Relaxed crystal structures

ScReSi (Pnma), relaxed in r2SCAN:
{"group": "Pnma", "cell": {"a": 6.987, "b": 3.419, "c": 8.006}, "sites": [["Sc", "4c", 0.0376, 0.25, 0.1671], ["Re", "4c", 0.1368, 0.25, 0.5674], ["Si", "4c", 0.2694, 0.25, 0.8651]]}

ScOsSi (Pnma), relaxed in r2SCAN:
{"group": "Pnma", "cell": {"a": 6.638, "b": 4.107, "c": 7.064}, "sites": [["Sc", "4c", -0.0018, 0.25, 0.1827], ["Os", "4c", 0.1588, 0.25, 0.5584], ["Si", "4c", 0.2962, 0.25, 0.8818]]}

Sc2NiSi (P21/m), relaxed in r2SCAN:
{"group": "P2_1/m", "cell": {"a": 5.376, "b": 3.959, "c": 7.006, "beta": 110.23}, "sites": [["Sc", "2e", 0.2094, 0.25, 0.4419], ["Sc", "2e", 0.2235, 0.25, 0.9134], ["Ni", "2e", 0.6183, 0.25, 0.285], ["Si", "2e", 0.6605, 0.25, 0.7863]]}

Sc3Rh4Si4 (Immm), relaxed in r2SCAN:
{"group": "Immm", "cell": {"a": 3.835, "b": 6.88, "c": 12.95}, "sites": [["Sc", "2a", 0, 0, 0], ["Sc", "4j", 0.5, 0, 0.3752], ["Rh", "8l", 0, 0.3006, 0.3287], ["Si", "4h", 0, 0.1803, 0.5], ["Si", "4i", 0, 0, 0.2202]]}

Sc2NiSi (Amm2), relaxed in r2SCAN:
{"group": "Amm2", "cell": {"a": 3.969, "b": 3.513, "c": 10.01}, "sites": [["Sc", "2a", 0, 0, 0.14], ["Sc", "2b", 0.5, 0, 0.8522], ["Si", "2a", 0, 0, 0.4261], ["Ni", "2b", 0.5, 0, 0.5639]]}

ScPt2Si (Pnma), relaxed in r2SCAN:
{"group": "Pnma", "cell": {"a": 7.022, "b": 6.904, "c": 5.287}, "sites": [["Sc", "4c", 0.027, 0.25, 0.1334], ["Pt", "8d", 0.1859, 0.0497, 0.5927], ["Si", "4c", 0.3848, 0.25, 0.87]]}
